Relaxed point defects in SiC (Pnma)

Each is one defect in a periodic cell, named by the atoms that it adds and removes. Nearby atoms may have rearranged, and its site needn't be the most stable one. Unless it was free, the lattice is the bulk crystal's, which may come from another functional.

One C vacancy (C79Si80, charge -4), loosely relaxed in r2SCAN:
159
Lattice="0 0 -10.6681 10.2054 0 -5.3341 0 -15.4142 0" pbc="T T T"
C 6.103 -13.094 -13.782
Si 9.599 -13.1 -13.775
Si 9.328 -10.052 -13.773
C 6.101 -10.025 -13.788
C 6.642 -6.892 -13.794
Si 8.548 -6.899 -13.8
C 6.637 -3.855 -13.777
Si 8.557 -3.845 -13.775
C 6.637 -0.817 -13.794
Si 8.553 -0.787 -13.79
Si 6.779 -14.583 -12.857
C 8.637 -14.598 -12.864
Si 6.78 -11.569 -12.886
C 8.65 -11.553 -12.887
Si 6.761 -8.54 -12.866
C 8.656 -8.522 -12.875
Si 5.998 -5.392 -12.89
C 9.196 -5.391 -12.883
Si 5.997 -2.303 -12.888
C 9.197 -2.321 -12.883
Si 9.34 -14.593 -11.158
C 1.014 -14.602 -11.134
Si 4.196 -14.575 -11.135
C 6.103 -14.6 -11.124
C 1.019 -11.562 -11.132
Si 4.193 -11.586 -11.115
C 6.115 -11.556 -11.11
Si 9.327 -11.567 -11.135
C 1.012 -8.522 -11.127
Si 4.199 -8.543 -11.131
C 6.104 -8.525 -11.129
Si 9.315 -8.539 -11.141
C 1.542 -5.391 -11.119
Si 3.444 -5.393 -11.111
C 6.645 -5.391 -11.117
Si 8.552 -5.394 -11.111
C 1.539 -2.327 -11.123
Si 3.439 -2.301 -11.109
C 6.644 -2.32 -11.116
Si 8.552 -2.302 -11.114
C 3.585 -13.094 -10.239
Si 6.763 -13.099 -10.219
C 8.659 -13.098 -10.224
Si 1.636 -10.065 -10.204
C 3.552 -10.031 -10.218
Si 6.763 -10.034 -10.221
C 8.66 -10.022 -10.214
Si 0.899 -6.902 -10.195
C 4.094 -6.892 -10.206
Si 5.993 -6.899 -10.2
C 9.199 -6.892 -10.205
C 4.084 -3.855 -10.225
C 9.186 -3.857 -10.222
Si 0.901 -3.847 -10.22
Si 5.998 -3.847 -10.224
Si 0.901 -0.795 -10.188
C 4.088 -0.816 -10.205
Si 5.983 -0.803 -10.195
C 9.2 -0.824 -10.202
Si 1.599 -13.098 -9.945
Si 4.198 -13.1 -8.456
C 6.128 -13.091 -8.452
Si 9.318 -13.1 -8.457
C 0.995 -10.014 -8.454
C 6.115 -10.019 -8.455
C 1.547 -6.886 -8.457
Si 3.437 -6.897 -8.465
C 6.647 -6.89 -8.46
Si 8.55 -6.897 -8.468
C 1.543 -0.835 -8.468
Si 3.398 -0.78 -8.454
C 6.649 -0.817 -8.459
Si 8.552 -0.806 -8.472
Si 4.196 -10.053 -8.438
Si 9.32 -10.033 -8.45
C 1.53 -3.865 -8.442
C 6.637 -3.853 -8.443
Si 3.441 -3.844 -8.444
Si 8.554 -3.846 -8.442
Si 1.556 -14.294 -7.72
Si 1.564 -11.858 -7.709
C 3.617 -14.612 -7.561
C 3.594 -11.557 -7.562
C 8.676 -11.558 -7.557
Si 0.9 -5.396 -7.557
C 4.095 -5.389 -7.55
Si 5.998 -5.391 -7.555
Si 0.907 -2.286 -7.566
C 4.089 -2.318 -7.553
Si 5.988 -2.302 -7.554
Si 6.757 -14.587 -7.524
C 8.664 -14.6 -7.539
Si 6.761 -11.568 -7.549
Si 1.648 -8.564 -7.547
C 3.56 -8.522 -7.547
Si 6.762 -8.536 -7.533
C 8.665 -8.522 -7.537
C 9.197 -5.389 -7.548
C 9.198 -2.32 -7.545
C 1.011 -14.618 -5.803
Si 4.196 -14.595 -5.839
C 6.115 -14.596 -5.785
Si 9.339 -14.577 -5.791
C 1.008 -11.551 -5.774
Si 4.195 -11.566 -5.814
C 6.123 -11.564 -5.77
Si 9.334 -11.584 -5.767
C 1.006 -8.519 -5.801
Si 4.202 -8.541 -5.811
C 6.108 -8.525 -5.796
Si 9.319 -8.541 -5.795
C 1.543 -5.39 -5.782
Si 3.446 -5.393 -5.78
C 6.646 -5.39 -5.783
Si 8.553 -5.393 -5.774
C 1.543 -2.328 -5.785
Si 3.44 -2.303 -5.787
C 6.645 -2.318 -5.784
Si 8.553 -2.297 -5.771
Si 1.638 -13.105 -4.932
C 3.555 -13.097 -4.898
Si 6.795 -13.102 -4.873
C 8.668 -13.098 -4.878
Si 1.643 -10.05 -4.913
C 3.552 -10.026 -4.89
Si 6.763 -10.039 -4.886
C 8.657 -10.027 -4.881
Si 0.897 -6.901 -4.871
C 4.095 -6.893 -4.874
Si 5.995 -6.899 -4.867
C 9.199 -6.891 -4.869
C 4.085 -3.854 -4.891
C 9.188 -3.855 -4.888
Si 0.898 -3.846 -4.892
Si 6 -3.847 -4.889
Si 0.902 -0.795 -4.876
C 4.095 -0.819 -4.879
Si 5.994 -0.801 -4.863
C 9.193 -0.817 -4.865
C 1.013 -13.1 -3.127
Si 4.204 -13.099 -3.131
C 1.012 -10.014 -3.126
Si 4.2 -10.036 -3.125
C 1.543 -6.892 -3.127
Si 3.442 -6.899 -3.136
C 1.534 -3.858 -3.112
Si 3.448 -3.848 -3.112
C 1.549 -0.826 -3.128
Si 3.438 -0.806 -3.144
Si 1.653 -14.585 -2.175
C 3.562 -14.6 -2.217
Si 1.645 -11.574 -2.209
C 3.565 -11.56 -2.235
Si 1.653 -8.539 -2.195
C 3.559 -8.525 -2.208
Si 0.898 -5.393 -2.222
C 4.093 -5.391 -2.216
Si 0.9 -2.305 -2.22
C 4.093 -2.319 -2.216

One C vacancy (C79Si80, charge +2), loosely relaxed in r2SCAN:
159
Lattice="0 0 -10.6681 10.2054 0 -5.3341 0 -15.4142 0" pbc="T T T"
C 6.111 -13.098 -13.787
Si 9.3 -13.082 -13.787
C 6.109 -10.026 -13.788
Si 9.306 -10.017 -13.788
C 6.647 -6.891 -13.795
Si 8.548 -6.893 -13.81
C 6.641 -3.855 -13.779
Si 8.551 -3.867 -13.79
C 6.653 -0.818 -13.795
Si 8.548 -0.838 -13.818
Si 6.737 -14.606 -12.877
C 8.687 -14.613 -12.888
Si 6.749 -11.553 -12.892
C 8.663 -11.562 -12.893
Si 6.759 -8.521 -12.866
C 8.661 -8.526 -12.879
Si 6 -5.396 -12.888
C 9.201 -5.391 -12.889
Si 6.003 -2.323 -12.889
C 9.201 -2.325 -12.892
C 1.004 -14.597 -11.127
Si 4.206 -14.601 -11.127
C 6.12 -14.605 -11.129
Si 9.093 -14.622 -11.127
C 1.013 -11.569 -11.11
Si 4.203 -11.555 -11.111
C 6.119 -11.561 -11.113
Si 9.296 -11.548 -11.125
C 1.007 -8.525 -11.132
Si 4.21 -8.52 -11.141
C 6.111 -8.525 -11.13
Si 9.308 -8.521 -11.143
C 1.549 -5.389 -11.12
Si 3.451 -5.395 -11.117
C 6.651 -5.389 -11.119
Si 8.55 -5.398 -11.122
C 1.552 -2.311 -11.118
Si 3.454 -2.319 -11.11
C 6.653 -2.314 -11.117
Si 8.547 -2.342 -11.137
Si 1.66 -13.103 -10.227
C 3.558 -13.098 -10.213
Si 6.727 -13.093 -10.221
C 8.675 -13.096 -10.212
Si 1.658 -10.015 -10.225
C 3.558 -10.025 -10.22
Si 6.756 -10.016 -10.221
C 8.661 -10.029 -10.22
Si 0.896 -6.891 -10.2
C 4.099 -6.891 -10.21
Si 6 -6.892 -10.198
C 9.202 -6.891 -10.211
Si 0.9 -3.861 -10.227
C 4.092 -3.853 -10.226
Si 6.005 -3.862 -10.221
C 9.195 -3.85 -10.227
Si 0.886 -0.817 -10.207
C 4.094 -0.813 -10.195
Si 5.994 -0.827 -10.192
C 9.21 -0.795 -10.219
C 1.004 -10.025 -8.457
Si 4.21 -10.013 -8.453
C 6.111 -10.027 -8.452
C 1.546 -6.89 -8.462
Si 3.449 -6.889 -8.475
C 6.648 -6.892 -8.461
Si 8.549 -6.891 -8.475
Si 3.449 -0.827 -8.457
C 6.654 -0.817 -8.463
C 0.993 -13.086 -8.438
Si 4.201 -13.084 -8.445
C 6.108 -13.102 -8.449
Si 9.302 -13.098 -8.434
Si 9.307 -10.019 -8.449
C 1.542 -3.854 -8.449
Si 3.457 -3.86 -8.45
C 6.642 -3.855 -8.445
Si 8.552 -3.861 -8.448
C 1.534 -0.818 -8.449
Si 8.55 -0.814 -8.442
Si 1.668 -14.587 -7.577
C 3.565 -11.556 -7.56
Si 6.753 -11.555 -7.554
C 8.669 -11.564 -7.56
Si 1.658 -11.542 -7.566
Si 0.896 -5.396 -7.558
C 4.099 -5.389 -7.552
Si 6.002 -5.396 -7.553
C 9.201 -5.389 -7.555
Si 0.891 -2.335 -7.567
Si 6.006 -2.325 -7.554
C 9.205 -2.318 -7.556
C 3.549 -14.595 -7.517
Si 6.759 -14.598 -7.53
C 8.664 -14.597 -7.538
Si 1.66 -8.52 -7.536
C 3.56 -8.523 -7.545
Si 6.761 -8.522 -7.531
C 8.663 -8.525 -7.545
C 4.1 -2.319 -7.548
Si 4.223 -14.606 -5.792
C 6.112 -14.599 -5.794
Si 9.307 -14.595 -5.797
C 1.003 -11.571 -5.791
C 6.116 -11.564 -5.777
Si 9.303 -11.557 -5.78
Si 4.209 -11.546 -5.789
C 1.005 -8.53 -5.8
Si 4.21 -8.519 -5.808
C 6.109 -8.524 -5.796
Si 9.31 -8.522 -5.807
C 1.549 -5.384 -5.788
Si 3.453 -5.395 -5.784
C 6.65 -5.389 -5.785
Si 8.552 -5.397 -5.785
C 1.553 -2.304 -5.8
Si 3.469 -2.32 -5.778
C 6.653 -2.321 -5.786
Si 8.552 -2.323 -5.782
C 3.557 -13.103 -4.885
Si 6.758 -13.096 -4.891
C 8.658 -13.096 -4.882
Si 1.665 -10.007 -4.878
C 3.559 -10.027 -4.885
Si 6.757 -10.017 -4.889
C 8.659 -10.027 -4.887
Si 0.896 -6.891 -4.863
C 4.097 -6.89 -4.876
Si 6 -6.891 -4.865
C 9.201 -6.892 -4.877
Si 0.896 -3.869 -4.879
C 4.089 -3.854 -4.891
Si 6.005 -3.86 -4.889
C 9.194 -3.855 -4.896
C 4.104 -0.818 -4.87
Si 6.009 -0.823 -4.869
C 9.198 -0.818 -4.878
Si 1.696 -13.004 -4.844
Si 0.867 -0.902 -4.827
C 1 -13.114 -3.128
Si 4.209 -13.1 -3.098
C 1.006 -10.028 -3.118
Si 4.21 -10.017 -3.115
C 1.546 -6.89 -3.128
Si 3.449 -6.89 -3.14
C 1.542 -3.851 -3.11
Si 3.458 -3.859 -3.112
C 1.551 -0.8 -3.138
Si 3.466 -0.821 -3.136
Si 1.667 -14.596 -2.185
C 3.563 -14.603 -2.201
C 3.568 -11.563 -2.224
Si 1.662 -11.545 -2.218
Si 1.661 -8.519 -2.196
C 3.561 -8.524 -2.211
Si 0.897 -5.397 -2.218
C 4.098 -5.389 -2.217
Si 0.895 -2.33 -2.216
C 4.1 -2.317 -2.212

One C vacancy (C79Si80, charge -2), relaxed in r2SCAN:
159
Lattice="0 0 -10.6681 10.2054 0 -5.3341 0 -15.4142 0" pbc="T T T"
C 6.067 -13.087 -13.798
Si 9.28 -13.089 -13.798
C 6.088 -10.021 -13.785
Si 9.291 -10.026 -13.777
C 6.652 -6.887 -13.799
Si 8.553 -6.881 -13.804
C 6.664 -3.85 -13.782
Si 8.578 -3.835 -13.785
C 6.654 -0.816 -13.801
Si 8.557 -0.785 -13.808
Si 6.741 -14.583 -12.874
C 8.6 -14.559 -12.909
Si 6.728 -11.566 -12.891
C 8.636 -11.548 -12.893
Si 6.753 -8.524 -12.869
C 8.655 -8.513 -12.875
Si 6.017 -5.383 -12.892
C 9.216 -5.38 -12.889
Si 6.033 -2.306 -12.884
C 9.232 -2.302 -12.905
Si 9.539 -14.475 -11.254
C 1.002 -14.613 -11.126
Si 4.196 -14.593 -11.131
C 6.088 -14.585 -11.139
C 0.994 -11.566 -11.086
Si 4.178 -11.573 -11.101
C 6.09 -11.559 -11.11
Si 9.284 -11.55 -11.107
C 0.996 -8.532 -11.124
Si 4.198 -8.528 -11.129
C 6.098 -8.519 -11.133
Si 9.303 -8.513 -11.134
C 1.559 -5.4 -11.121
Si 3.463 -5.388 -11.113
C 6.665 -5.379 -11.122
Si 8.572 -5.36 -11.118
C 1.558 -2.338 -11.136
Si 3.46 -2.31 -11.107
C 6.705 -2.289 -11.116
Si 8.647 -2.226 -11.126
C 9.382 -0.689 -10.271
Si 1.626 -13.126 -10.184
C 3.53 -13.105 -10.2
Si 6.752 -13.103 -10.224
C 8.634 -13.067 -10.224
Si 1.634 -10.037 -10.205
C 3.539 -10.026 -10.208
Si 6.739 -10.025 -10.224
C 8.638 -10 -10.216
Si 0.901 -6.898 -10.199
C 4.102 -6.889 -10.201
Si 6.003 -6.883 -10.203
C 9.206 -6.87 -10.209
Si 0.918 -3.857 -10.23
C 4.114 -3.852 -10.225
Si 6.036 -3.831 -10.227
C 9.224 -3.818 -10.234
Si 0.896 -0.838 -10.213
C 4.106 -0.811 -10.193
Si 6.01 -0.797 -10.21
Si 9.289 -13.083 -8.456
C 6.088 -10.026 -8.452
C 1.547 -6.909 -8.46
Si 3.447 -6.898 -8.464
C 6.652 -6.889 -8.465
Si 8.553 -6.88 -8.473
C 1.559 -3.886 -8.457
C 6.668 -3.853 -8.45
Si 8.583 -3.828 -8.46
C 1.552 -0.884 -8.514
Si 3.409 -0.803 -8.458
C 6.704 -0.812 -8.495
Si 8.643 -0.753 -8.533
C 0.963 -13.139 -8.426
Si 4.14 -13.133 -8.412
C 6.069 -13.111 -8.447
C 0.988 -10.04 -8.438
Si 4.182 -10.041 -8.437
Si 9.29 -10.022 -8.448
Si 3.474 -3.85 -8.447
Si 6.721 -11.573 -7.554
C 8.637 -11.546 -7.557
Si 0.916 -5.402 -7.555
Si 6.015 -5.385 -7.559
C 9.214 -5.378 -7.556
Si 0.932 -2.338 -7.562
C 4.129 -2.312 -7.56
Si 6.033 -2.301 -7.576
C 9.23 -2.293 -7.579
C 3.451 -14.614 -7.483
Si 6.758 -14.605 -7.535
C 8.655 -14.575 -7.537
Si 1.61 -11.61 -7.531
C 3.531 -11.569 -7.547
Si 1.647 -8.543 -7.522
C 3.549 -8.532 -7.532
Si 6.751 -8.527 -7.535
C 8.653 -8.514 -7.54
C 4.112 -5.395 -7.548
Si 1.403 -14.777 -7.336
Si 4.146 -14.628 -5.778
C 6.083 -14.607 -5.805
Si 9.311 -14.591 -5.806
C 0.983 -11.565 -5.76
Si 4.155 -11.593 -5.765
C 6.083 -11.564 -5.777
Si 9.287 -11.559 -5.783
C 0.996 -8.53 -5.785
Si 4.197 -8.539 -5.794
C 6.1 -8.528 -5.798
Si 9.301 -8.524 -5.8
C 1.56 -5.412 -5.785
Si 3.46 -5.4 -5.776
C 6.663 -5.394 -5.789
Si 8.565 -5.384 -5.785
C 1.602 -2.382 -5.805
Si 3.475 -2.339 -5.787
C 6.67 -2.319 -5.8
Si 8.57 -2.299 -5.805
Si 1.146 -0.662 -5.009
Si 1.501 -13.25 -4.872
C 3.496 -13.12 -4.875
Si 6.727 -13.108 -4.895
C 8.634 -13.087 -4.901
Si 1.631 -10.051 -4.882
C 3.537 -10.034 -4.873
Si 6.736 -10.033 -4.888
C 8.64 -10.019 -4.882
Si 0.902 -6.897 -4.865
C 4.102 -6.901 -4.867
Si 6.001 -6.894 -4.869
C 9.205 -6.885 -4.874
C 4.121 -3.872 -4.887
Si 6.027 -3.851 -4.895
Si 0.936 -3.849 -4.896
C 9.207 -3.846 -4.904
C 4.123 -0.853 -4.853
Si 6.006 -0.821 -4.868
C 9.198 -0.813 -4.885
C 0.971 -13.088 -3.053
Si 4.161 -13.1 -3.124
C 0.987 -10.029 -3.107
Si 4.184 -10.034 -3.106
C 1.548 -6.899 -3.124
Si 3.448 -6.895 -3.13
C 1.566 -3.869 -3.116
Si 3.476 -3.851 -3.111
C 1.587 -0.841 -3.122
Si 3.461 -0.827 -3.118
Si 1.648 -14.615 -2.199
C 3.554 -14.596 -2.199
Si 1.627 -11.572 -2.202
C 3.539 -11.562 -2.21
Si 1.647 -8.534 -2.194
C 3.548 -8.527 -2.199
Si 0.914 -5.391 -2.225
C 4.113 -5.395 -2.214
Si 0.928 -2.314 -2.249
C 4.131 -2.327 -2.199

One C vacancy (C79Si80, charge -3, atomic moments summing to 0.4 μB), loosely relaxed in r2SCAN:
159
Lattice="0 0 -10.6681 10.2054 0 -5.3341 0 -15.4142 0" pbc="T T T"
C 6.1 -13.099 -13.78
Si 9.336 -10.065 -13.767
C 6.113 -10.03 -13.78
C 6.648 -6.898 -13.791
Si 8.553 -6.904 -13.8
C 6.632 -3.859 -13.781
Si 8.551 -3.851 -13.78
C 6.62 -0.824 -13.804
Si 8.535 -0.804 -13.797
Si 9.464 -13.159 -13.744
Si 6.746 -14.602 -12.857
Si 6.779 -11.576 -12.884
C 8.666 -11.574 -12.88
Si 6.77 -8.54 -12.861
C 8.671 -8.534 -12.873
Si 5.998 -5.395 -12.89
C 9.195 -5.394 -12.885
Si 5.988 -2.311 -12.893
C 9.185 -2.325 -12.889
C 8.594 -14.621 -12.849
C 1.013 -14.63 -11.158
Si 9.323 -14.593 -11.151
Si 4.206 -14.586 -11.143
C 6.1 -14.602 -11.12
C 1.035 -11.6 -11.084
Si 4.217 -11.575 -11.121
C 6.129 -11.553 -11.109
Si 9.328 -11.567 -11.118
C 1.018 -8.54 -11.109
Si 4.209 -8.537 -11.129
C 6.115 -8.524 -11.124
Si 9.323 -8.535 -11.134
C 1.541 -5.399 -11.118
Si 3.444 -5.393 -11.113
C 6.644 -5.39 -11.118
Si 8.55 -5.393 -11.114
C 1.533 -2.335 -11.139
Si 3.432 -2.301 -11.115
C 6.636 -2.318 -11.12
Si 8.545 -2.302 -11.119
C 3.612 -13.088 -10.252
Si 6.765 -13.099 -10.218
C 8.659 -13.094 -10.216
Si 1.658 -10.074 -10.193
C 3.569 -10.032 -10.213
Si 6.774 -10.029 -10.216
C 8.672 -10.024 -10.207
Si 0.899 -6.906 -10.19
C 4.097 -6.891 -10.204
Si 5.997 -6.895 -10.197
C 9.2 -6.891 -10.205
Si 0.895 -3.853 -10.227
C 4.08 -3.852 -10.23
C 9.182 -3.854 -10.227
Si 5.993 -3.848 -10.226
Si 0.888 -0.821 -10.2
C 4.076 -0.811 -10.208
Si 5.974 -0.807 -10.194
C 9.198 -0.82 -10.209
Si 1.681 -13.189 -10.056
Si 4.218 -13.091 -8.459
C 6.135 -13.085 -8.451
C 1.544 -6.899 -8.452
Si 3.439 -6.892 -8.465
C 6.649 -6.891 -8.457
Si 8.552 -6.895 -8.467
Si 3.436 -3.835 -8.45
C 1.51 -0.803 -8.486
Si 3.368 -0.753 -8.46
C 6.645 -0.815 -8.464
Si 8.548 -0.81 -8.479
Si 9.318 -13.105 -8.45
C 1.019 -10.058 -8.432
Si 4.222 -10.032 -8.436
C 6.131 -10.019 -8.449
Si 9.325 -10.033 -8.436
C 1.525 -3.859 -8.449
C 6.63 -3.851 -8.446
Si 8.547 -3.847 -8.448
Si 1.502 -14.15 -7.811
C 3.581 -14.572 -7.573
Si 1.662 -11.75 -7.567
Si 0.897 -5.394 -7.557
C 4.091 -5.382 -7.554
Si 5.995 -5.389 -7.556
C 9.196 -5.388 -7.551
Si 0.893 -2.272 -7.58
C 4.075 -2.299 -7.564
Si 5.977 -2.3 -7.561
C 9.194 -2.32 -7.554
Si 6.753 -14.591 -7.528
C 8.66 -14.602 -7.54
Si 6.773 -11.566 -7.544
C 8.688 -11.563 -7.543
C 3.623 -11.537 -7.55
Si 1.663 -8.565 -7.529
C 3.571 -8.517 -7.541
Si 6.772 -8.53 -7.526
C 8.673 -8.522 -7.532
C 0.989 -14.574 -5.842
Si 4.179 -14.588 -5.848
C 6.103 -14.595 -5.793
Si 9.331 -14.596 -5.799
Si 4.215 -11.562 -5.792
C 6.136 -11.564 -5.763
Si 9.338 -11.597 -5.751
C 1.016 -8.52 -5.786
Si 4.213 -8.534 -5.803
C 6.118 -8.527 -5.789
Si 9.324 -8.545 -5.79
C 1.542 -5.387 -5.784
Si 3.445 -5.389 -5.782
C 6.645 -5.391 -5.784
Si 8.55 -5.397 -5.778
C 1.535 -2.319 -5.801
Si 3.431 -2.301 -5.798
C 6.635 -2.321 -5.792
Si 8.543 -2.305 -5.782
C 1.018 -11.533 -5.74
Si 1.638 -13.105 -4.92
C 3.553 -13.092 -4.894
Si 6.783 -13.112 -4.873
C 8.669 -13.116 -4.867
Si 1.658 -10.034 -4.878
C 3.565 -10.022 -4.88
Si 6.774 -10.037 -4.878
C 8.673 -10.038 -4.873
Si 0.898 -6.894 -4.865
C 4.097 -6.89 -4.873
Si 5.999 -6.897 -4.863
C 9.2 -6.897 -4.872
C 4.08 -3.85 -4.897
C 9.182 -3.858 -4.894
Si 0.893 -3.841 -4.901
Si 5.994 -3.849 -4.893
Si 0.901 -0.776 -4.911
C 4.084 -0.814 -4.892
Si 5.979 -0.807 -4.875
C 9.182 -0.823 -4.873
C 1.544 -0.823 -3.154
Si 3.437 -0.811 -3.154
C 1.014 -13.103 -3.121
Si 4.202 -13.101 -3.13
C 1.018 -10.022 -3.096
Si 4.21 -10.032 -3.115
C 1.543 -6.897 -3.121
Si 3.444 -6.897 -3.135
C 1.53 -3.86 -3.121
Si 3.443 -3.849 -3.118
Si 1.654 -14.601 -2.199
C 3.562 -14.603 -2.221
Si 1.655 -11.586 -2.195
C 3.571 -11.56 -2.23
Si 1.662 -8.538 -2.179
C 3.566 -8.524 -2.203
Si 0.896 -5.393 -2.222
C 4.093 -5.39 -2.219
Si 0.895 -2.308 -2.237
C 4.086 -2.32 -2.223

One C vacancy (C79Si80, charge +1, atomic moments summing to 0.5 μB), loosely relaxed in r2SCAN:
159
Lattice="0 0 -10.6681 10.2054 0 -5.3341 0 -15.4142 0" pbc="T T T"
C 6.127 -13.102 -13.78
Si 9.318 -13.092 -13.781
C 6.117 -10.029 -13.788
Si 9.313 -10.02 -13.792
C 6.645 -6.893 -13.793
Si 8.547 -6.895 -13.809
C 6.631 -3.856 -13.775
Si 8.545 -3.867 -13.782
C 6.65 -0.82 -13.787
Si 8.547 -0.838 -13.808
Si 6.757 -14.608 -12.862
C 8.701 -14.622 -12.874
Si 6.763 -11.559 -12.891
C 8.675 -11.564 -12.896
Si 6.762 -8.526 -12.866
C 8.664 -8.528 -12.88
Si 5.995 -5.396 -12.886
C 9.195 -5.395 -12.884
Si 5.987 -2.322 -12.885
C 9.187 -2.33 -12.879
Si 9.189 -14.685 -11.11
C 1.008 -14.591 -11.135
Si 4.204 -14.602 -11.135
C 6.114 -14.611 -11.125
C 1.024 -11.57 -11.133
Si 4.21 -11.559 -11.118
C 6.129 -11.567 -11.113
Si 9.318 -11.559 -11.129
C 1.011 -8.52 -11.138
Si 4.212 -8.521 -11.144
C 6.113 -8.527 -11.129
Si 9.314 -8.528 -11.143
C 1.541 -5.383 -11.117
Si 3.443 -5.392 -11.116
C 6.642 -5.392 -11.116
Si 8.543 -5.407 -11.117
Si 8.516 -2.361 -11.122
C 1.541 -2.301 -11.1
Si 3.442 -2.313 -11.107
C 6.624 -2.327 -11.113
Si 1.665 -13.099 -10.229
C 3.565 -13.096 -10.219
Si 6.754 -13.108 -10.228
C 8.7 -13.124 -10.231
Si 1.663 -10.017 -10.241
C 3.565 -10.025 -10.227
Si 6.764 -10.023 -10.224
C 8.667 -10.038 -10.223
Si 0.894 -6.888 -10.202
C 4.095 -6.89 -10.212
Si 5.996 -6.894 -10.197
C 9.197 -6.899 -10.209
Si 0.892 -3.852 -10.219
C 4.077 -3.853 -10.222
Si 5.987 -3.865 -10.216
C 9.179 -3.868 -10.221
C 9.127 -0.861 -10.186
Si 0.889 -0.795 -10.176
C 4.08 -0.81 -10.191
Si 5.983 -0.828 -10.184
Si 4.216 -13.082 -8.452
C 6.124 -13.099 -8.455
Si 9.325 -13.114 -8.456
C 1.011 -10.009 -8.473
Si 4.216 -10.012 -8.458
C 6.119 -10.028 -8.454
Si 9.318 -10.027 -8.455
C 1.545 -6.88 -8.464
Si 3.447 -6.884 -8.476
C 6.645 -6.894 -8.459
Si 8.547 -6.896 -8.472
C 1.008 -13.064 -8.449
Si 3.444 -3.852 -8.444
C 6.63 -3.855 -8.44
Si 8.542 -3.865 -8.441
C 1.531 -3.841 -8.442
C 1.523 -0.77 -8.4
Si 3.432 -0.807 -8.447
C 6.629 -0.818 -8.445
Si 8.519 -0.837 -8.431
Si 6.77 -11.56 -7.56
C 8.685 -11.574 -7.569
Si 1.664 -11.524 -7.577
C 3.576 -11.549 -7.565
Si 0.892 -5.387 -7.554
Si 5.995 -5.396 -7.551
Si 0.883 -2.313 -7.55
C 3.587 -14.586 -7.523
Si 6.763 -14.596 -7.526
C 8.668 -14.605 -7.544
Si 1.693 -14.5 -7.467
Si 1.661 -8.512 -7.542
C 3.564 -8.518 -7.549
Si 6.765 -8.526 -7.532
C 8.667 -8.531 -7.548
C 4.093 -5.385 -7.55
C 9.195 -5.395 -7.549
C 4.082 -2.315 -7.542
Si 5.986 -2.323 -7.544
C 9.192 -2.329 -7.541
Si 4.244 -14.595 -5.795
C 6.132 -14.601 -5.785
Si 9.311 -14.599 -5.801
C 6.134 -11.562 -5.781
Si 9.316 -11.564 -5.787
C 1.018 -11.526 -5.806
Si 4.227 -11.544 -5.792
C 1.01 -8.516 -5.805
Si 4.214 -8.517 -5.811
C 6.115 -8.525 -5.796
Si 9.315 -8.525 -5.81
C 1.541 -5.383 -5.784
Si 3.444 -5.391 -5.782
C 6.644 -5.39 -5.782
Si 8.546 -5.398 -5.78
C 1.528 -2.315 -5.783
Si 3.442 -2.311 -5.774
C 6.644 -2.322 -5.778
Si 8.546 -2.324 -5.772
Si 1.722 -13.041 -4.975
C 3.599 -13.086 -4.89
Si 6.772 -13.097 -4.884
C 8.671 -13.098 -4.88
Si 1.668 -10.002 -4.891
C 3.567 -10.022 -4.891
Si 6.767 -10.02 -4.89
C 8.669 -10.03 -4.892
Si 0.892 -6.888 -4.866
C 4.096 -6.888 -4.877
Si 5.998 -6.892 -4.864
C 9.198 -6.895 -4.877
Si 0.885 -3.864 -4.876
C 4.078 -3.85 -4.889
Si 5.995 -3.858 -4.885
C 9.186 -3.858 -4.888
C 4.1 -0.812 -4.874
Si 6.005 -0.821 -4.86
C 9.196 -0.818 -4.871
Si 0.798 -0.886 -4.841
C 1.021 -13.126 -3.191
Si 4.221 -13.1 -3.109
C 1.015 -10.026 -3.128
Si 4.215 -10.019 -3.121
C 1.544 -6.888 -3.129
Si 3.446 -6.888 -3.141
Si 3.444 -3.854 -3.11
C 1.529 -3.849 -3.102
C 1.529 -0.804 -3.141
Si 3.444 -0.816 -3.145
Si 1.669 -11.564 -2.253
Si 1.663 -14.593 -2.208
C 3.562 -14.602 -2.21
C 3.578 -11.563 -2.232
Si 1.663 -8.521 -2.203
C 3.565 -8.522 -2.215
Si 0.892 -5.395 -2.216
C 4.092 -5.387 -2.217
Si 0.886 -2.318 -2.209
C 4.084 -2.313 -2.215
